Relaxed surfaces of NbNO (P21/c)

Miller indices refer to the conventional cell with roughly a = 5.0 Å, b = 5.0 Å, c = 5.2 Å, beta = 100.1°. A slab's termination, or an adsorbate's site, needn't be the most stable one. Unless it was free, the lattice is the bulk crystal's, which may come from another functional.

A (100) slab (12 N, 12 Nb and 12 O atoms), relaxed in r2SCAN+rVV10:
36
Lattice="5.0301 0 0 0 5.1836 0 0 0 28.879" pbc="T T F"
O 1.4 2.037 7.442
O 1.115 4.629 7.442
Nb 0.367 0.952 8.577
Nb 2.148 3.544 8.577
N 3.797 2.123 9.173
N 3.748 4.714 9.173
N 1.232 2.253 9.927
N 1.284 4.845 9.927
Nb 2.797 0.872 10.543
Nb 4.748 3.464 10.543
O 4.141 0.003 11.669
O 3.404 2.595 11.669
O 1.643 0.913 12.309
O 0.872 3.505 12.309
Nb 0.257 0.056 13.428
Nb 2.258 2.648 13.428
N 3.801 1.265 14.148
N 3.744 3.857 14.148
N 1.229 1.416 14.731
N 1.286 4.008 14.731
Nb 2.772 0.033 15.451
Nb 4.773 2.625 15.451
O 3.388 1.768 16.57
O 4.158 4.36 16.57
O 1.626 0.086 17.21
O 0.889 2.678 17.21
Nb 2.233 1.809 18.336
Nb 0.282 4.401 18.336
N 3.799 0.428 18.952
N 3.747 3.02 18.952
N 1.233 0.559 19.706
N 1.282 3.15 19.706
Nb 4.663 1.729 20.302
Nb 2.882 4.321 20.302
O 3.63 0.644 21.437
O 3.915 3.236 21.437

A (11-1) slab (16 N, 16 Nb and 16 O atoms), relaxed in r2SCAN+rVV10:
48
Lattice="6.5506 0 0 3.1089 6.3503 0 0 0 26.3826" pbc="T T F"
O 6.462 4.849 7.467
N 4.752 2.632 7.828
N 2.807 5.693 7.763
O 1.769 0.552 8.177
Nb 4.639 4.632 8.239
Nb 6.287 1.206 8.508
O 7.599 2.785 8.606
Nb 3.046 1.929 8.792
Nb 7.843 4.828 8.815
N 4.432 0.518 9.257
N 3.166 3.865 9.481
O 5.759 4.689 9.833
O 6.588 0.945 10.417
N 2.705 1.635 10.803
N 7.976 4.983 10.992
Nb 4.575 0.744 11.3
O 4.84 2.733 11.492
Nb 2.806 3.601 11.525
Nb 6.143 4.283 11.758
O 4.128 5.141 11.851
Nb 1.326 0.737 12.052
N 7.516 2.861 12.291
N 6.299 6.217 12.527
O 5.891 0.586 12.848
O 3.103 3.274 13.535
N 5.804 3.994 13.856
N 1.478 0.999 14.092
Nb 7.668 3.123 14.331
O 7.974 5.07 14.531
Nb 5.959 5.928 14.625
Nb 6.188 0.259 14.858
O 4.154 1.128 14.89
Nb 4.419 3.116 15.082
N 4.127 5.228 15.391
N 6.289 2.225 15.58
O 2.406 2.915 15.965
O 6.343 5.522 16.55
N 8.937 6.345 16.901
N 4.562 3.342 17.126
Nb 5.948 1.932 17.591
Nb 4.26 5.383 17.568
O 1.395 1.075 17.777
Nb 2.707 2.655 17.875
Nb 7.463 5.579 18.143
O 7.225 3.308 18.206
N 4.242 1.228 18.555
N 2.745 4.518 18.619
O 5.641 5.362 18.916

A (111) slab (16 N, 16 Nb and 16 O atoms), relaxed in r2SCAN+rVV10:
48
Lattice="7.0705 0 0 -2.967 6.5855 0 0 0 25.2718" pbc="T T F"
O 0.86 3.146 7.427
N 5.033 3.837 7.645
O 3.087 1.445 7.817
N 6.357 0.554 7.921
Nb 0.972 1.514 8.413
Nb 4.77 1.953 8.375
Nb 3.838 5.122 8.631
Nb -0.142 4.38 8.679
O 1.745 5.081 9.009
N -1.46 6 8.966
N -0.438 2.636 9.512
O 3.831 3.324 9.71
O 4.521 0.948 10.15
N 1.687 1.604 10.36
O 3.666 5.805 10.597
N -0.116 4.842 10.762
Nb 1.648 5.814 11.136
Nb -1.508 6.29 11.093
Nb 3.462 2.32 11.426
Nb 0.283 2.771 11.411
N 2.061 3.771 11.747
O 5.345 2.781 11.915
N 3.174 0.397 12.193
O 0.373 1.077 12.418
O -1.944 5.3 12.853
N 2.326 5.981 13.079
O 0.155 3.596 13.357
N 3.439 2.606 13.525
Nb 2.038 4.057 13.846
Nb 5.216 3.607 13.861
Nb 3.852 0.563 14.135
Nb 7.008 0.087 14.179
N 5.616 1.535 14.509
O 1.834 0.572 14.675
N 3.813 4.774 14.912
O 0.979 5.429 15.122
O 1.668 3.054 15.562
N -1.133 3.742 15.76
N -0.111 0.377 16.305
O 3.755 1.296 16.262
Nb 1.662 1.255 16.641
Nb 5.642 1.997 16.593
Nb 0.73 4.425 16.896
Nb 4.528 4.864 16.858
N -0.857 5.823 17.351
O 2.413 4.933 17.455
N 0.467 2.541 17.627
O 4.64 3.231 17.845

A (100) slab (20 N, 20 Nb and 20 O atoms), relaxed in r2SCAN+rVV10 with the first 24 atoms held:
60
Lattice="5.0301 0 0 0 5.1836 0 0 0 38.6756" pbc="T T F"
N 1.232 1.422 14.711
N 1.283 4.014 14.711
Nb 2.756 0.031 15.455
Nb 4.789 2.622 15.455
O 3.409 1.757 16.591
O 4.136 4.349 16.591
O 1.621 0.09 17.187
O 0.894 2.682 17.187
Nb 2.274 1.816 18.323
Nb 0.241 4.408 18.323
N 3.798 0.425 19.066
N 3.747 3.017 19.066
N 1.232 0.588 19.609
N 1.283 3.18 19.609
Nb 4.789 1.788 20.353
Nb 2.756 4.38 20.353
O 3.409 0.923 21.489
O 4.136 3.515 21.489
O 0.894 1.848 22.085
O 1.621 4.439 22.085
Nb 2.274 0.982 23.221
Nb 0.241 3.574 23.221
N 3.747 2.183 23.965
N 3.798 4.775 23.965
O 1.4 2.035 7.435
O 1.115 4.627 7.435
Nb 0.367 0.951 8.571
Nb 2.149 3.543 8.571
N 3.797 2.121 9.168
N 3.748 4.713 9.168
N 1.232 2.252 9.92
N 1.283 4.844 9.92
Nb 2.796 0.871 10.537
Nb 4.749 3.463 10.537
O 3.408 2.591 11.666
O 4.137 5.183 11.666
O 1.643 0.913 12.3
O 0.873 3.505 12.3
Nb 0.252 0.058 13.42
Nb 2.263 2.65 13.42
N 3.801 1.262 14.16
N 3.744 3.854 14.16
N 1.286 2.343 24.515
N 1.229 4.934 24.515
Nb 4.778 0.955 25.255
Nb 2.767 3.547 25.255
O 3.388 0.1 26.375
O 4.158 2.692 26.375
O 0.893 1.013 27.01
O 1.622 3.605 27.01
Nb 2.234 0.142 28.138
Nb 0.281 2.734 28.138
N 3.747 1.353 28.756
N 3.798 3.945 28.756
N 1.282 1.484 29.508
N 1.233 4.075 29.508
Nb 4.664 0.062 30.105
Nb 2.882 2.654 30.105
O 3.915 1.569 31.24
O 3.63 4.161 31.24
